Relaxed structures from a DFT study of MoBr3 adsorbed on Mo(110) precovered with 5.3 I per nm²

They can include metastable forms and reference structures, such as a clean host or a free molecule. Learned potentials proposed many of the starting structures, and made any amorphous part.

A slab (Br3I6Mo65), relaxed in rev-vdW-DF2 with the first 32 atoms held:
74
Lattice="10.9074 0 0 -3.6358 10.2836 0 0 0 25" pbc="T T F"
Mo 0 0 6
Mo 2.727 0 6
Mo 5.454 0 6
Mo 8.181 0 6
Mo -0.909 2.571 6
Mo 1.818 2.571 6
Mo 4.545 2.571 6
Mo 7.272 2.571 6
Mo -1.818 5.142 6
Mo 0.909 5.142 6
Mo 3.636 5.142 6
Mo 6.363 5.142 6
Mo -2.727 7.713 6
Mo 0 7.713 6
Mo 2.727 7.713 6
Mo 5.454 7.713 6
Mo 0.909 1.285 8.226
Mo 3.636 1.285 8.226
Mo 6.363 1.285 8.226
Mo 9.089 1.285 8.226
Mo 0 3.856 8.226
Mo 2.727 3.856 8.226
Mo 5.454 3.856 8.226
Mo 8.181 3.856 8.226
Mo -0.909 6.427 8.226
Mo 1.818 6.427 8.226
Mo 4.545 6.427 8.226
Mo 7.272 6.427 8.226
Mo -1.818 8.998 8.226
Mo 0.909 8.998 8.226
Mo 3.636 8.998 8.226
Mo 6.363 8.998 8.226
Mo 0.015 0.006 10.449
Mo 8.17 0.007 10.432
Mo -0.898 2.584 10.416
Mo 2.717 7.697 10.416
Mo 5.455 7.698 10.45
Mo 8.171 7.72 10.422
Mo 5.455 0.009 10.488
Mo 1.834 2.569 10.467
Mo 4.554 2.564 10.507
Mo 7.264 2.566 10.489
Mo 0.897 5.148 10.467
Mo 3.642 5.129 10.47
Mo 6.371 5.14 10.474
Mo 9.081 5.152 10.469
Mo -0.01 7.715 10.47
Mo -0.905 10.277 10.474
Mo 0.936 1.287 12.584
Mo 9.116 1.296 12.645
Mo 8.218 3.824 12.574
Mo 2.667 3.898 12.568
Mo 4.556 6.396 12.579
Mo -0.99 6.485 12.566
Mo 0.95 8.974 12.577
Mo 3.636 8.97 12.641
Mo 6.357 9.005 12.553
Mo -0.012 3.854 12.68
Mo 1.818 6.446 12.696
Mo 7.246 6.434 12.698
Mo -1.83 9.021 12.689
Mo 6.454 1.219 12.758
Mo 3.643 1.275 12.752
Mo 5.466 3.85 12.753
Mo 4.901 10.012 14.789
I 0.187 5.635 14.942
I 3.664 3.19 15.001
I 7.219 4.74 14.986
I 3.608 7.427 15.048
Br 7.069 8.466 14.96
I -0.259 9.607 14.987
I -0.364 1.792 15.065
Br 6.509 1.179 15.355
Br 5.069 9.868 17.391

A slab (Br3I6Mo65), relaxed in rev-vdW-DF2 with the first 32 atoms held:
74
Lattice="10.9074 0 0 -3.6358 10.2836 0 0 0 25" pbc="T T F"
Mo 0 0 6
Mo 2.727 0 6
Mo 5.454 0 6
Mo 8.181 0 6
Mo -0.909 2.571 6
Mo 1.818 2.571 6
Mo 4.545 2.571 6
Mo 7.272 2.571 6
Mo -1.818 5.142 6
Mo 0.909 5.142 6
Mo 3.636 5.142 6
Mo 6.363 5.142 6
Mo -2.727 7.713 6
Mo 0 7.713 6
Mo 2.727 7.713 6
Mo 5.454 7.713 6
Mo 0.909 1.285 8.226
Mo 3.636 1.285 8.226
Mo 6.363 1.285 8.226
Mo 9.089 1.285 8.226
Mo 0 3.856 8.226
Mo 2.727 3.856 8.226
Mo 5.454 3.856 8.226
Mo 8.181 3.856 8.226
Mo -0.909 6.427 8.226
Mo 1.818 6.427 8.226
Mo 4.545 6.427 8.226
Mo 7.272 6.427 8.226
Mo -1.818 8.998 8.226
Mo 0.909 8.998 8.226
Mo 3.636 8.998 8.226
Mo 6.363 8.998 8.226
Mo -0.894 2.549 10.441
Mo 4.53 2.594 10.441
Mo 5.458 0.017 10.456
Mo 8.166 0.015 10.45
Mo 1.818 2.571 10.451
Mo 7.272 2.571 10.475
Mo 0.882 5.145 10.451
Mo 3.643 5.147 10.462
Mo 6.377 5.128 10.45
Mo 9.085 5.125 10.456
Mo -2.722 7.707 10.481
Mo 0 7.713 10.46
Mo 2.721 7.719 10.481
Mo 5.454 7.713 10.478
Mo -0.882 10.281 10.451
Mo 7.264 10.279 10.462
Mo 0.969 1.218 12.523
Mo 6.3 1.339 12.532
Mo 8.243 3.803 12.532
Mo 2.666 3.925 12.524
Mo -0.922 6.392 12.632
Mo 4.62 6.4 12.577
Mo 0.921 9.034 12.632
Mo 6.287 9.026 12.577
Mo 3.623 1.297 12.735
Mo 0.013 3.845 12.735
Mo 1.822 6.508 12.701
Mo -1.823 8.918 12.701
Mo 9.101 1.265 12.76
Mo 5.441 3.878 12.76
Mo 7.247 6.419 12.766
Mo 3.659 9.007 12.766
Mo 0 7.713 14.581
I 7.356 0.607 14.965
I -0.031 1.826 14.996
I 3.665 3.317 14.996
I 7.186 4.535 14.965
Br -0.146 5.2 15.017
I 3.473 7.092 14.997
I 7.432 8.334 14.998
Br 0.144 10.226 15.017
Br 0.003 7.713 17.165

A slab (Br3I6Mo65), relaxed in rev-vdW-DF2 with the first 32 atoms held:
74
Lattice="10.9074 0 0 -3.6358 10.2836 0 0 0 25" pbc="T T F"
Mo 0 0 6
Mo 2.727 0 6
Mo 5.454 0 6
Mo 8.181 0 6
Mo -0.909 2.571 6
Mo 1.818 2.571 6
Mo 4.545 2.571 6
Mo 7.272 2.571 6
Mo -1.818 5.142 6
Mo 0.909 5.142 6
Mo 3.636 5.142 6
Mo 6.363 5.142 6
Mo -2.727 7.713 6
Mo 0 7.713 6
Mo 2.727 7.713 6
Mo 5.454 7.713 6
Mo 0.909 1.285 8.226
Mo 3.636 1.285 8.226
Mo 6.363 1.285 8.226
Mo 9.089 1.285 8.226
Mo 0 3.856 8.226
Mo 2.727 3.856 8.226
Mo 5.454 3.856 8.226
Mo 8.181 3.856 8.226
Mo -0.909 6.427 8.226
Mo 1.818 6.427 8.226
Mo 4.545 6.427 8.226
Mo 7.272 6.427 8.226
Mo -1.818 8.998 8.226
Mo 0.909 8.998 8.226
Mo 3.636 8.998 8.226
Mo 6.363 8.998 8.226
Mo 5.444 0.009 10.417
Mo -1.807 5.136 10.409
Mo -2.702 7.71 10.443
Mo 0 7.713 10.429
Mo 2.704 7.716 10.444
Mo 8.177 0.001 10.474
Mo 10.884 0.014 10.496
Mo -0.902 2.571 10.499
Mo 1.819 2.569 10.481
Mo 4.538 2.57 10.503
Mo 7.271 2.569 10.469
Mo 3.661 5.128 10.493
Mo 6.366 5.14 10.467
Mo 0.885 5.154 10.457
Mo 5.451 7.714 10.461
Mo -0.886 10.273 10.462
Mo 6.367 1.316 12.523
Mo 8.175 3.826 12.5
Mo 1.006 1.205 12.565
Mo 2.633 3.939 12.556
Mo -0.929 6.404 12.63
Mo 7.264 6.403 12.581
Mo 4.489 6.482 12.574
Mo 6.422 8.946 12.572
Mo 0.91 8.993 12.63
Mo 3.642 9.023 12.595
Mo 3.669 1.292 12.748
Mo -0.032 3.85 12.728
Mo 1.85 6.437 12.687
Mo -1.851 8.982 12.696
Mo 9.062 1.272 12.965
Mo 5.483 3.875 12.964
Mo 0.004 7.686 14.707
I 7.307 2.616 14.909
I 0.093 2.056 14.999
I 3.543 3.153 14.998
I 5.893 5.973 14.98
I 5.06 9.473 14.98
Br -1.085 5.361 15.064
I 1.18 10.12 15.198
Br 2.167 6.531 15.359
Br -2.172 8.833 15.36

A slab (I6Mo64), relaxed in rev-vdW-DF2 with the first 32 atoms held:
70
Lattice="10.9074 0 0 -3.6358 10.2836 0 0 0 25" pbc="T T F"
Mo 0 0 6
Mo 2.727 0 6
Mo 5.454 0 6
Mo 8.181 0 6
Mo -0.909 2.571 6
Mo 1.818 2.571 6
Mo 4.545 2.571 6
Mo 7.272 2.571 6
Mo -1.818 5.142 6
Mo 0.909 5.142 6
Mo 3.636 5.142 6
Mo 6.363 5.142 6
Mo -2.727 7.713 6
Mo 0 7.713 6
Mo 2.727 7.713 6
Mo 5.454 7.713 6
Mo 0.909 1.285 8.226
Mo 3.636 1.285 8.226
Mo 6.363 1.285 8.226
Mo 9.089 1.285 8.226
Mo 0 3.856 8.226
Mo 2.727 3.856 8.226
Mo 5.454 3.856 8.226
Mo 8.181 3.856 8.226
Mo -0.909 6.427 8.226
Mo 1.818 6.427 8.226
Mo 4.545 6.427 8.226
Mo 7.272 6.427 8.226
Mo -1.818 8.998 8.226
Mo 0.909 8.998 8.226
Mo 3.636 8.998 8.226
Mo 6.363 8.998 8.226
Mo 8.185 0.012 10.449
Mo 9.998 2.552 10.439
Mo 8.168 7.718 10.417
Mo 5.45 0.014 10.466
Mo 1.832 2.568 10.456
Mo 4.527 2.582 10.474
Mo 7.255 2.574 10.476
Mo 0.906 5.135 10.453
Mo 3.637 5.145 10.487
Mo 6.368 5.148 10.46
Mo 9.086 5.141 10.469
Mo 0.008 7.706 10.48
Mo 2.737 7.714 10.457
Mo 5.457 7.707 10.45
Mo -3.63 10.276 10.469
Mo -0.909 10.277 10.466
Mo 6.385 1.248 12.598
Mo 0.874 1.294 12.599
Mo 9.017 1.316 12.645
Mo 0.011 3.843 12.624
Mo 8.238 3.787 12.607
Mo 2.695 3.87 12.592
Mo 4.586 6.411 12.601
Mo -0.968 6.478 12.569
Mo 7.236 6.461 12.642
Mo -1.792 8.997 12.644
Mo 0.956 8.991 12.615
Mo 3.6 9.027 12.613
Mo 6.438 8.975 12.603
Mo 3.623 1.266 12.713
Mo 5.461 3.859 12.728
Mo 1.823 6.435 12.734
I 10.321 0.403 14.938
I 0.191 5.432 14.928
I 3.803 3.069 14.992
I 7.191 4.878 14.967
I 3.512 7.458 14.966
I -0.333 9.529 15.022
